Relaxed surfaces of YSc3O6 (P21/m)

Miller indices refer to the conventional cell with roughly a = 8.7 Å, b = 3.2 Å, c = 8.9 Å, beta = 108.1°. A slab's termination, or an adsorbate's site, needn't be the most stable one. Unless it was free, the lattice is the bulk crystal's, which may come from another functional.

A (30-1) slab (48 O, 24 Sc and 8 Y atoms), relaxed in r2SCAN:
80
Lattice="3.1833 0 0 0 25.0797 0 0 0 26.2423" pbc="T T F"
O 0.796 3.838 7.775
O 2.388 0.88 7.926
O 2.388 6.805 7.892
O 2.388 16.364 7.9
O 2.388 13.282 8.29
O 2.388 10.498 8.461
Sc 2.388 2.949 8.562
Sc 0.796 5.723 8.63
Sc 0.796 11.815 8.612
Y 0.796 15.081 8.701
O 0.796 22.873 8.669
Sc 0.796 0.142 8.836
O 0.796 19.983 8.899
Sc 2.388 21.704 8.886
Sc 2.388 8.455 9.025
Y 2.388 18.221 8.97
O 2.388 4.757 9.839
O 0.796 1.906 9.939
O 0.796 7.611 9.861
O 0.796 17.063 10.08
O 2.388 24.602 10.433
O 2.388 14.768 10.633
O 0.796 12.055 10.682
O 2.388 21.614 10.88
O 2.388 9.265 11.046
O 2.388 18.889 11.204
Sc 0.796 20.137 11.351
Y 0.796 23.502 11.535
Y 2.388 1.732 11.652
Sc 2.388 11.113 11.719
Sc 2.388 16.737 11.665
Sc 0.796 13.923 11.779
Sc 2.388 4.951 11.873
Sc 0.796 8.249 11.916
O 0.796 3.426 12.166
O 0.796 6.231 12.193
O 0.796 15.805 12.604
O 0.796 0.312 12.705
O 2.388 13.023 12.878
O 0.796 10.36 12.991
O 2.388 23.024 13.251
O 0.796 20.361 13.364
O 2.388 7.992 13.538
O 2.388 17.579 13.638
O 2.388 2.073 14.05
O 2.388 4.878 14.076
Sc 2.388 0.056 14.327
Sc 0.796 3.353 14.369
Sc 2.388 19.461 14.463
Sc 0.796 22.271 14.524
Y 0.796 6.573 14.59
Sc 0.796 16.647 14.577
Y 2.388 9.882 14.707
Sc 2.388 13.247 14.891
O 0.796 14.495 15.039
O 0.796 24.119 15.197
O 0.796 11.77 15.362
O 0.796 18.616 15.609
O 2.388 21.329 15.56
O 0.796 8.782 15.809
O 2.388 16.321 16.163
O 2.388 6.398 16.303
O 2.388 0.693 16.381
O 0.796 3.548 16.403
Sc 0.796 24.929 17.218
O 2.388 13.401 17.343
Y 0.796 15.163 17.273
Sc 2.388 8.163 17.407
Sc 0.796 11.68 17.356
Y 2.388 18.303 17.541
Sc 2.388 2.581 17.613
O 2.388 10.511 17.573
Sc 2.388 21.569 17.63
Sc 0.796 5.356 17.68
O 0.796 22.886 17.781
O 0.796 20.102 17.953
O 0.796 7.425 18.316
O 0.796 17.02 18.342
O 0.796 1.5 18.35
O 2.388 4.467 18.467

A (10-1) slab (24 O, 12 Sc and 4 Y atoms), relaxed in r2SCAN with the first 15 atoms held:
40
Lattice="3.1833 0 0 0 10.247 0 0 0 28.2129" pbc="T T F"
Y 0.796 3.938 11.389
Sc 2.388 9.238 11.509
O 0.796 7.839 12.023
O 2.388 2.647 12.705
Sc 0.796 1.247 13.219
Y 2.388 6.548 13.339
O 0.796 4.884 13.507
O 2.388 10.16 13.499
Sc 2.388 3.674 14.707
O 0.796 7.758 14.706
O 0.796 2.381 14.925
Sc 2.388 9.179 15.349
O 2.388 5.566 15.626
O 0.796 10.163 16.157
Sc 0.796 6.55 16.435
O 0.796 7.835 7.29
O 0.796 2.791 7.739
Sc 2.388 8.69 7.853
Sc 2.388 3.908 8.3
O 2.388 0.315 8.582
O 0.796 5.069 9.091
Sc 0.796 1.377 9.206
O 2.388 7.989 9.784
O 2.388 2.806 10.016
Sc 0.796 6.743 10.14
O 0.796 0.312 11.207
O 2.388 5.6 11.269
O 2.388 3.077 16.898
Sc 0.796 1.784 17.038
O 2.388 7.962 17.073
O 2.388 0.585 18.229
O 0.796 5.545 18.272
Y 0.796 9.128 18.548
Sc 2.388 4.229 18.65
O 0.796 2.865 19.219
O 2.388 7.827 19.726
Sc 0.796 6.417 20.147
Y 2.388 1.432 20.214
O 0.796 0.129 20.524
O 2.388 5.202 20.503

A (10-3) slab (48 O, 24 Sc and 8 Y atoms), relaxed in r2SCAN with the first 34 atoms held:
80
Lattice="3.1833 0 0 0 24.6862 0 0 0 27.1501" pbc="T T F"
O 0.796 15.599 11.379
O 2.388 3.385 11.46
Sc 2.388 13.921 11.672
Sc 0.796 23.432 11.805
O 0.796 18.872 11.85
Sc 0.796 4.641 11.992
Y 0.796 7.894 12.029
Y 2.388 17.061 12.192
Sc 2.388 20.314 12.229
Sc 2.388 1.523 12.417
O 2.388 6.083 12.371
Sc 0.796 11.034 12.549
O 2.388 9.356 12.842
O 0.796 21.569 12.762
O 2.388 12.22 13.11
O 2.388 24.229 13.144
O 2.388 14.947 13.508
O 0.796 1.869 13.643
O 0.796 4.595 14.041
O 0.796 17.272 14.006
O 0.796 7.46 14.308
O 2.388 19.932 14.388
Sc 2.388 5.781 14.601
Sc 0.796 15.293 14.734
O 0.796 10.732 14.779
Sc 0.796 21.188 14.921
Y 0.796 24.441 14.958
Y 2.388 8.921 15.121
Sc 2.388 12.175 15.158
Sc 2.388 18.07 15.345
O 2.388 22.63 15.3
Sc 0.796 2.895 15.478
O 0.796 13.43 15.691
O 2.388 1.216 15.771
O 2.388 5.588 8.048
O 0.796 8.574 8.191
O 0.796 20.894 8.268
O 2.388 11.403 8.412
O 0.796 23.758 8.509
O 0.796 2.305 8.84
Sc 0.796 6.618 8.754
Sc 2.388 22.123 8.782
Sc 2.388 9.358 9.13
Y 2.388 0.61 9.236
Sc 2.388 3.9 9.23
O 2.388 14.39 9.237
Y 0.796 15.823 9.229
Sc 0.796 12.036 9.293
O 2.388 17.562 9.448
Sc 0.796 19.331 9.565
O 0.796 4.952 10.005
O 2.388 20.358 10.225
O 2.388 7.662 10.28
O 0.796 10.307 10.484
O 2.388 23.011 10.643
O 0.796 0.711 11.095
O 0.796 12.875 11.133
O 2.388 3.941 16.017
O 2.388 16.104 16.056
O 0.796 18.491 16.507
O 2.388 6.508 16.666
O 0.796 9.153 16.87
O 0.796 21.144 16.925
O 2.388 11.863 17.145
Sc 2.388 22.17 17.585
O 0.796 23.94 17.702
Y 2.388 0.992 17.921
O 0.796 2.425 17.913
Sc 2.388 4.779 17.857
Sc 0.796 12.916 17.92
Y 0.796 16.205 17.914
Sc 0.796 7.457 18.02
O 2.388 14.51 18.31
Sc 2.388 10.197 18.396
Sc 0.796 19.378 18.368
O 2.388 17.744 18.641
O 0.796 5.413 18.738
O 2.388 20.607 18.882
O 2.388 8.242 18.96
O 0.796 11.228 19.102

A (001) slab (24 O, 12 Sc and 4 Y atoms), relaxed in r2SCAN:
40
Lattice="3.1833 0 0 0 8.6502 0 0 0 31.0403" pbc="T T F"
O 0.796 4.529 7.696
O 0.796 0.6 8.068
Sc 0.796 2.528 8.128
Sc 2.388 5.448 8.621
O 2.388 2.584 9.235
O 0.796 6.791 9.299
Y 2.388 8.648 9.545
O 2.388 4.885 10.526
O 0.796 1.172 10.962
Sc 2.388 2.758 11.339
Sc 0.796 5.835 11.424
O 2.388 7.488 11.658
O 0.796 3.739 12.23
Y 0.796 8.598 12.924
O 2.388 1.761 13.273
O 0.796 6.191 13.489
Sc 0.796 3 14.122
O 2.388 8.193 14.741
Sc 2.388 6.092 14.771
O 2.388 4.009 15.027
O 0.796 1.919 16.013
O 0.796 6.385 16.299
Sc 0.796 8.486 16.269
Sc 2.388 2.928 16.918
O 2.388 8.387 17.552
O 0.796 4.167 17.768
Y 2.388 5.98 18.116
O 2.388 2.188 18.81
O 0.796 7.09 19.383
Sc 2.388 0.093 19.616
Sc 0.796 3.169 19.701
O 2.388 4.756 20.078
O 0.796 1.043 20.514
Y 0.796 5.93 21.495
O 2.388 7.787 21.741
O 0.796 3.344 21.806
Sc 0.796 0.48 22.419
Sc 2.388 3.4 22.913
O 2.388 5.328 22.973
O 2.388 1.399 23.345

A (30-1) slab (72 O, 36 Sc and 12 Y atoms), relaxed in r2SCAN with the first 40 atoms held:
120
Lattice="3.1833 0 0 0 25.0797 0 0 0 32.008" pbc="T T F"
O 2.388 7.958 13.416
O 2.388 23.126 13.422
O 0.796 20.376 13.508
O 2.388 17.534 13.718
O 2.388 4.907 14.042
O 2.388 2.102 14.195
Sc 0.796 3.371 14.309
Sc 2.388 0.022 14.499
Y 0.796 6.677 14.491
Sc 2.388 19.431 14.491
Y 2.388 9.932 14.634
Sc 0.796 16.587 14.626
Sc 0.796 22.258 14.635
Sc 2.388 13.238 14.816
O 0.796 14.506 14.93
O 0.796 11.701 15.083
O 0.796 24.155 15.407
O 2.388 21.312 15.617
O 0.796 8.651 15.709
O 0.796 18.562 15.703
O 2.388 6.351 16.305
O 2.388 16.262 16.299
O 0.796 3.601 16.391
O 2.388 0.758 16.601
O 2.388 13.212 16.925
O 2.388 10.407 17.078
Sc 0.796 11.675 17.192
Sc 2.388 2.655 17.373
Sc 2.388 8.326 17.382
Y 0.796 14.981 17.374
Sc 0.796 5.482 17.517
Y 2.388 18.236 17.517
Sc 0.796 24.891 17.509
Sc 2.388 21.542 17.699
O 0.796 22.811 17.813
O 0.796 20.006 17.966
O 0.796 7.38 18.29
O 2.388 4.537 18.5
O 0.796 1.787 18.586
O 0.796 16.955 18.592
O 0.796 3.779 7.785
O 2.388 6.756 7.813
O 2.388 16.433 7.913
O 2.388 0.836 8.003
O 2.388 13.315 8.22
O 2.388 10.503 8.346
Sc 0.796 11.836 8.516
Sc 2.388 2.924 8.602
Sc 0.796 5.708 8.573
Y 0.796 15.114 8.683
O 0.796 22.91 8.81
Sc 0.796 0.12 8.92
Sc 2.388 8.456 8.914
Y 2.388 18.251 9.027
O 0.796 20.057 9.036
Sc 2.388 21.736 9.03
O 0.796 7.601 9.748
O 2.388 4.74 9.818
O 0.796 1.885 10.011
O 0.796 17.134 10.102
O 0.796 12.053 10.571
O 2.388 14.816 10.566
O 2.388 24.619 10.567
O 2.388 9.253 10.909
O 2.388 21.658 11.034
O 2.388 18.922 11.322
Sc 0.796 20.148 11.45
Sc 2.388 11.115 11.615
Y 2.388 1.697 11.721
Sc 0.796 13.913 11.723
Sc 2.388 16.729 11.697
Y 0.796 23.529 11.668
Sc 2.388 4.967 11.832
Sc 0.796 8.271 11.793
O 0.796 6.22 12.105
O 0.796 3.394 12.203
O 0.796 15.807 12.572
O 2.388 13.001 12.725
O 0.796 0.334 12.844
O 0.796 10.289 12.843
O 2.388 14.624 19.165
O 2.388 24.579 19.164
O 0.796 11.913 19.283
O 2.388 9.106 19.436
O 2.388 21.519 19.805
O 2.388 18.693 19.903
Sc 2.388 16.642 20.215
Sc 0.796 19.946 20.176
Y 2.388 1.384 20.34
Sc 0.796 8.184 20.311
Sc 2.388 11 20.285
Y 0.796 23.216 20.287
Sc 0.796 13.798 20.393
Sc 2.388 4.765 20.558
O 0.796 5.991 20.686
O 0.796 3.255 20.974
O 0.796 15.66 21.099
O 0.796 0.294 21.441
O 0.796 10.097 21.442
O 2.388 12.86 21.437
O 2.388 7.779 21.906
O 2.388 23.028 21.997
O 0.796 20.173 22.19
O 2.388 17.312 22.26
Sc 0.796 3.177 22.978
O 2.388 4.856 22.972
Y 0.796 6.662 22.981
Sc 0.796 16.457 23.094
Sc 2.388 24.793 23.088
O 2.388 2.003 23.198
Y 2.388 9.799 23.325
Sc 2.388 19.205 23.435
Sc 0.796 21.989 23.406
Sc 2.388 13.077 23.492
O 0.796 14.41 23.662
O 0.796 11.598 23.788
O 0.796 24.077 24.005
O 0.796 8.48 24.095
O 0.796 18.157 24.195
O 2.388 21.134 24.223
